Relaxed crystal structures

CaAg2Cd10 (Fmmm), relaxed in r2SCAN+rVV10:
{"group": "Fmmm", "cell": {"a": 5.741, "b": 13.886, "c": 13.869}, "sites": [["Ca", "4a", 0, 0, 0], ["Ag", "8e", 0.25, 0.25, 0], ["Cd", "8d", 0.25, 0, 0.25], ["Cd", "16m", 0, 0.1096, 0.3943], ["Cd", "16m", 0, 0.1782, 0.1716]]}

K2Ag3Cd (P63/mmc), relaxed in r2SCAN+rVV10:
{"group": "P6_3/mmc", "cell": {"a": 5.962, "c": 9.572}, "sites": [["K", "4f", "1/3", "2/3", 0.0659], ["Cd", "2a", 0, 0, 0], ["Ag", "6h", 0.8324, 0.6648, 0.25]]}

Na8Ag3Cd (P422), relaxed in r2SCAN+rVV10:
{"group": "P422", "cell": {"a": 7.594, "c": 5.607}, "sites": [["Cd", "1a", 0, 0, 0], ["Ag", "1b", 0, 0, 0.5], ["Ag", "1c", 0.5, 0.5, 0], ["Ag", "1d", 0.5, 0.5, 0.5], ["Na", "8p", 0.1732, 0.6607, 0.2533]]}

Na8Ag3Cd (P422), relaxed in PBEsol:
{"group": "P422", "cell": {"a": 7.598, "c": 5.577}, "sites": [["Cd", "1a", 0, 0, 0], ["Ag", "1b", 0, 0, 0.5], ["Ag", "1c", 0.5, 0.5, 0], ["Ag", "1d", 0.5, 0.5, 0.5], ["Na", "8p", 0.1729, 0.6603, 0.2534]]}

CsAg4Cd5 (P4/nmm), relaxed in r2SCAN+rVV10:
{"group": "P4/nmm", "origin": 1, "cell": {"a": 4.297, "c": 27.289}, "sites": [["Cd", "2a", 0, 0, 0], ["Ag", "2c", 0, 0.5, 0.0725], ["Ag", "2c", 0, 0.5, 0.9275], ["Cd", "4f", 0, 0, 0.1451], ["Ag", "2c", 0, 0.5, 0.218], ["Ag", "2c", 0, 0.5, 0.7829], ["Cd", "4f", 0, 0, 0.292], ["Cs", "2c", 0, 0.5, 0.4103]]}

CsAg2Cd4 (I4/mcm), relaxed in r2SCAN+rVV10:
{"group": "I4/mcm", "cell": {"a": 9.164, "c": 8.465}, "sites": [["Cs", "4a", 0, 0, 0.25], ["Ag", "8h", 0.158, 0.658, 0], ["Cd", "16l", 0.141, 0.641, 0.3357]]}

Cs2Ag7Cd8 (P-3), relaxed in r2SCAN+rVV10:
{"group": "P-3", "cell": {"a": 5.069, "c": 21.488}, "sites": [["Ag", "1a", 0, 0, 0], ["Cd", "2d", "1/3", "2/3", 0.0001], ["Ag", "6g", 0.3326, 0.0004, 0.1115], ["Cd", "6g", 0.6686, 0.0021, 0.2273], ["Cs", "2d", "1/3", "2/3", 0.3878]]}

K2Ag7Cd8 (P-3), relaxed in PBEsol:
{"group": "P-3", "cell": {"a": 5.043, "c": 19.982}, "sites": [["Ag", "1a", 0, 0, 0], ["Cd", "2d", "1/3", "2/3", 0.0001], ["Ag", "6g", 0.3323, 0.0001, 0.1191], ["Cd", "6g", 0.668, 0.0019, 0.2426], ["K", "2d", "1/3", "2/3", 0.4006]]}

CsAg7Cd8 (P-31m), relaxed in r2SCAN+rVV10:
{"group": "P-31m", "cell": {"a": 5.074, "c": 16.676}, "sites": [["Ag", "1a", 0, 0, 0], ["Cd", "2c", "1/3", "2/3", 0], ["Ag", "6k", 0.3327, 0, 0.1433], ["Cd", "6k", 0.6634, 0, 0.2918], ["Cs", "1b", 0, 0, 0.5]]}

Rb3Ag11Cd10 (P-6), relaxed in r2SCAN+rVV10:
{"group": "P-6", "cell": {"a": 5.071, "c": 29.742}, "sites": [["Ag", "3j", 0.3308, 0, 0], ["Ag", "2g", 0, 0, 0.0805], ["Cd", "2h", "1/3", "2/3", 0.0802], ["Cd", "2i", "2/3", "1/3", 0.0802], ["Ag", "6l", 0.6673, 0, 0.1608], ["Cd", "6l", 0.3359, 0, 0.2444], ["Rb", "2g", 0, 0, 0.3552], ["Rb", "1d", "1/3", "2/3", 0.5]]}

Cs3Ag14Cd10 (P-3), relaxed in r2SCAN+rVV10:
{"group": "P-3", "cell": {"a": 5.071, "c": 33.356}, "sites": [["Ag", "6g", 0.6673, -0.0004, 0.0349], ["Ag", "2c", 0, 0, 0.1064], ["Cd", "2d", "1/3", "2/3", 0.1067], ["Cd", "2d", "1/3", "2/3", 0.8935], ["Ag", "6g", 0.3325, 0.0005, 0.1783], ["Cd", "6g", 0.6688, 0.0024, 0.2528], ["Cs", "2d", "1/3", "2/3", 0.3562], ["Cs", "1b", 0, 0, 0.5]]}

Cs4Ag21Cd12 (P-3), relaxed in r2SCAN+rVV10:
{"group": "P-3", "cell": {"a": 5.071, "c": 44.928}, "sites": [["Ag", "1a", 0, 0, 0], ["Cd", "2d", "1/3", "2/3", 0], ["Ag", "6g", 0.3324, 0, 0.0533], ["Ag", "6g", 0.6676, 0, 0.105], ["Ag", "2c", 0, 0, 0.1581], ["Cd", "2d", "1/3", "2/3", 0.1582], ["Cd", "2d", "1/3", "2/3", 0.8418], ["Ag", "6g", 0.3323, 0, 0.2114], ["Cd", "6g", 0.6639, 0, 0.2667], ["Cs", "2c", 0, 0, 0.3431], ["Cs", "2d", "1/3", "2/3", 0.4484]]}
